Relaxed crystal structures

HfMoO4 (C2/m), no spin, relaxed in r2SCAN+rVV10:
{"group": "C2/m", "cell": {"a": 9.034, "b": 6.129, "c": 4.914, "beta": 95.15}, "sites": [["Mo", "4g", 0, 0.3059, 0], ["Hf", "4i", 0.1906, 0, 0.4694], ["O", "8j", 0.1744, 0.2894, 0.2676], ["O", "4i", 0.397, 0, 0.2403], ["O", "4i", 0.0438, 0, 0.763]]}

PbMoO4 (I41/a), relaxed in rev-vdW-DF2:
{"group": "I4_1/a", "origin": 2, "cell": {"a": 5.464, "c": 12.127}, "sites": [["Mo", "4a", 0, 0.25, 0.125], ["Pb", "4b", 0, 0.25, 0.625], ["O", "16f", 0.1392, 0.0157, 0.2064]]}

GaMoO4 (C2/m), relaxed in r2SCAN+rVV10:
{"group": "C2/m", "cell": {"a": 9.219, "b": 5.821, "c": 4.616, "beta": 92.18}, "sites": [["Mo", "4g", 0, 0.2739, 0], ["Ga", "4i", 0.2352, 0, 0.5126], ["O", "8j", 0.1472, 0.2558, 0.2965], ["O", "4i", 0.3876, 0, 0.2156], ["O", "4i", 0.0933, 0, 0.8076]]}

ScMoO4 (C2/m), relaxed in r2SCAN+rVV10:
{"group": "C2/m", "cell": {"a": 9.554, "b": 6.003, "c": 4.771, "beta": 92.84}, "sites": [["Mo", "4g", 0, 0.2775, 0], ["Sc", "4i", 0.2273, 0, 0.5168], ["O", "8j", 0.1455, 0.2609, 0.2801], ["O", "4i", 0.3947, 0, 0.2135], ["O", "4i", 0.0844, 0, 0.813]]}

InMoO4 (C2/m), relaxed in r2SCAN+rVV10:
{"group": "C2/m", "cell": {"a": 9.658, "b": 6.066, "c": 4.838, "beta": 92.06}, "sites": [["Mo", "4g", 0, 0.2756, 0], ["In", "4i", 0.23, 0, 0.5115], ["O", "8j", 0.1404, 0.2615, 0.2791], ["O", "4i", 0.3938, 0, 0.2054], ["O", "4i", 0.0841, 0, 0.8212]]}

ScMoO4 (P-1), relaxed in r2SCAN+rVV10:
{"group": "P-1", "cell": {"a": 4.809, "b": 5.578, "c": 5.106, "alpha": 91.71, "beta": 94.7, "gamma": 88.6}, "sites": [["Mo", "2i", 0.017, 0.1389, 0.2167], ["Sc", "2i", 0.4904, 0.6609, 0.2679], ["O", "2i", 0.2473, 0.1291, 0.9278], ["O", "2i", 0.2023, 0.891, 0.4222], ["O", "2i", 0.2705, 0.3734, 0.3916], ["O", "2i", 0.7485, 0.36, 0.1084]]}

ScMoO4 (C2/m), relaxed in r2SCAN+rVV10:
{"group": "C2/m", "cell": {"a": 12.499, "b": 3.945, "c": 6.744, "beta": 106.6}, "sites": [["Mo", "4i", 0.1042, 0, 0.2114], ["Sc", "4i", 0.2008, 0, 0.7996], ["O", "4i", 0.1373, 0, 0.484], ["O", "4i", 0.056, 0, 0.8764], ["O", "4i", 0.378, 0, 0.806], ["O", "4i", 0.2533, 0, 0.1454]]}
